Relaxed structures from a DFT study of HBr adsorbed on a free sheet of graphene

They can include metastable forms and reference structures, such as a clean host or a free molecule. Learned potentials proposed many of the starting structures, and made any amorphous part.

A slab (BrC50H), relaxed in r2SCAN+rVV10 with the first atom held:
52
Lattice="12.2736 0 0 -6.1368 10.6293 0 0 0 17" pbc="T T F"
C 0 0 5.001
C 2.454 0.001 4.992
C 4.911 0.001 4.977
C 7.365 0 4.985
C 9.819 0 4.996
C 0 1.417 5
C 2.455 1.417 4.994
C 4.91 1.418 4.986
C 7.365 1.417 4.989
C 9.819 1.417 4.997
C -1.227 2.126 4.999
C 1.227 2.126 4.998
C 3.683 2.126 4.991
C 6.138 2.126 4.989
C 8.592 2.126 4.994
C -1.227 3.543 4.996
C 1.228 3.543 4.997
C 3.683 3.543 4.994
C 6.137 3.543 4.992
C 8.592 3.543 4.994
C -2.454 4.252 4.994
C 0 4.252 4.995
C 2.455 4.252 4.995
C 4.91 4.252 4.994
C 7.365 4.252 4.993
C -2.454 5.669 4.99
C 0.001 5.669 4.99
C 2.455 5.669 4.994
C 4.91 5.669 4.995
C 7.365 5.669 4.993
C -3.682 6.377 4.99
C -1.227 6.377 4.985
C 1.228 6.378 4.99
C 3.682 6.378 4.995
C 6.137 6.377 4.995
C -3.682 7.794 4.988
C -1.226 7.794 4.977
C 1.228 7.795 4.986
C 3.682 7.795 4.995
C 6.137 7.795 4.997
C -4.909 8.503 4.994
C -2.454 8.502 4.978
C 0.001 8.503 4.977
C 2.455 8.503 4.99
C 4.91 8.503 4.998
C -4.909 9.921 4.997
C -2.454 9.921 4.981
C 0.002 9.92 4.976
C 2.455 9.92 4.99
C 4.91 9.92 4.999
H -1.89 9.614 7.357
Br -1.249 9.259 8.578

A slab (BrC50H), relaxed in r2SCAN+rVV10 with the first atom held:
52
Lattice="12.2736 0 0 -6.1368 10.6293 0 0 0 17" pbc="T T F"
C 0 0 5.001
C 2.455 0.001 5.011
C 4.909 0.001 5.014
C 7.364 0.001 5.008
C 9.818 0 4.998
C 0.001 1.417 4.995
C 2.455 1.418 5.01
C 4.909 1.418 5.014
C 7.364 1.418 5.006
C 9.817 1.417 4.989
C -1.228 2.127 4.988
C 1.228 2.127 5.004
C 3.682 2.127 5.013
C 6.136 2.127 5.012
C 8.591 2.127 4.998
C -1.228 3.546 4.995
C 1.228 3.544 5.006
C 3.682 3.544 5.014
C 6.137 3.544 5.013
C 8.591 3.544 5.004
C -2.455 4.253 5.002
C 0 4.253 5.003
C 2.455 4.253 5.012
C 4.909 4.252 5.015
C 7.364 4.253 5.011
C -2.455 5.67 5.01
C 0 5.67 5.01
C 2.455 5.67 5.014
C 4.909 5.67 5.015
C 7.364 5.67 5.014
C -3.682 6.378 5.013
C -1.228 6.378 5.011
C 1.227 6.378 5.013
C 3.682 6.378 5.015
C 6.137 6.378 5.015
C -3.682 7.795 5.014
C -1.228 7.796 5.014
C 1.227 7.796 5.014
C 3.682 7.796 5.012
C 6.137 7.796 5.013
C -4.91 8.504 5.013
C -2.455 8.504 5.015
C 0 8.504 5.014
C 2.454 8.504 5.011
C 4.909 8.504 5.01
C -4.909 9.921 5.009
C -2.455 9.921 5.014
C 0 9.921 5.013
C 2.454 9.921 5.006
C 4.909 9.921 5.003
H 10.912 2.105 7.294
Br 10.603 2.042 8.684

A slab (BrC50H), relaxed in r2SCAN+rVV10 with the first atom held:
52
Lattice="12.2736 0 0 -6.1368 10.6293 0 0 0 17" pbc="T T F"
C 0 0 5.001
C 2.454 0 5.004
C 4.909 0 5.009
C 7.364 0 5.01
C 9.819 0 5.006
C 0 1.417 5.006
C 2.455 1.417 5.008
C 4.909 1.417 5.01
C 7.364 1.417 5.01
C 9.819 1.417 5.008
C -1.228 2.126 5.008
C 1.227 2.126 5.008
C 3.682 2.126 5.01
C 6.136 2.126 5.01
C 8.591 2.126 5.009
C -1.227 3.543 5.008
C 1.227 3.543 5.009
C 3.682 3.543 5.009
C 6.136 3.543 5.006
C 8.592 3.543 5.006
C -2.455 4.252 5.005
C 0 4.252 5.009
C 2.454 4.252 5.009
C 4.909 4.252 5.005
C 7.364 4.25 5.003
C -2.454 5.669 5.002
C 0 5.669 5.008
C 2.454 5.669 5.008
C 4.908 5.669 4.999
C 7.364 5.669 4.993
C -3.681 6.378 4.993
C -1.227 6.378 5.006
C 1.227 6.378 5.009
C 3.681 6.378 5.003
C 6.135 6.379 4.988
C -3.682 7.796 4.993
C -1.227 7.795 5.006
C 1.227 7.795 5.009
C 3.682 7.795 5.002
C 6.136 7.796 4.988
C -4.91 8.504 4.991
C -2.455 8.504 5.002
C 0 8.504 5.009
C 2.454 8.504 5.007
C 4.909 8.504 4.997
C -4.91 9.921 4.999
C -2.455 9.921 5.005
C 0 9.921 5.01
C 2.455 9.921 5.008
C 4.909 9.921 5.001
H 7.185 6.269 7.361
Br 7.168 6.967 8.602

A slab (BrC50H), relaxed in r2SCAN+rVV10 with the first atom held:
52
Lattice="12.2736 0 0 -6.1368 10.6293 0 0 0 17" pbc="T T F"
C 0 0 5.001
C 2.455 0 5.017
C 4.909 0 5.028
C 7.364 0 5.026
C 9.819 0 5.011
C 0 1.417 4.996
C 2.455 1.417 5.016
C 4.91 1.417 5.028
C 7.364 1.417 5.024
C 9.819 1.417 5.005
C -1.228 2.126 4.996
C 1.227 2.126 5.007
C 3.682 2.126 5.024
C 6.137 2.126 5.028
C 8.591 2.126 5.017
C -1.227 3.544 5.005
C 1.227 3.543 5.014
C 3.682 3.543 5.027
C 6.137 3.543 5.029
C 8.592 3.543 5.02
C -2.455 4.252 5.016
C 0 4.252 5.013
C 2.455 4.252 5.024
C 4.91 4.252 5.029
C 7.364 4.252 5.027
C -2.455 5.669 5.024
C 0 5.669 5.023
C 2.455 5.669 5.027
C 4.91 5.669 5.029
C 7.364 5.669 5.027
C -3.682 6.378 5.027
C -1.227 6.378 5.026
C 1.227 6.378 5.027
C 3.682 6.378 5.028
C 6.137 6.378 5.027
C -3.682 7.795 5.025
C -1.227 7.795 5.029
C 1.227 7.795 5.029
C 3.682 7.795 5.025
C 6.137 7.795 5.021
C -4.91 8.504 5.019
C -2.455 8.504 5.027
C 0 8.504 5.029
C 2.455 8.504 5.026
C 4.909 8.504 5.018
C -4.909 9.921 5.012
C -2.455 9.921 5.025
C 0 9.921 5.029
C 2.455 9.921 5.021
C 4.909 9.921 5.009
Br -1.003 2.192 8.299
H -0.923 2.238 9.716
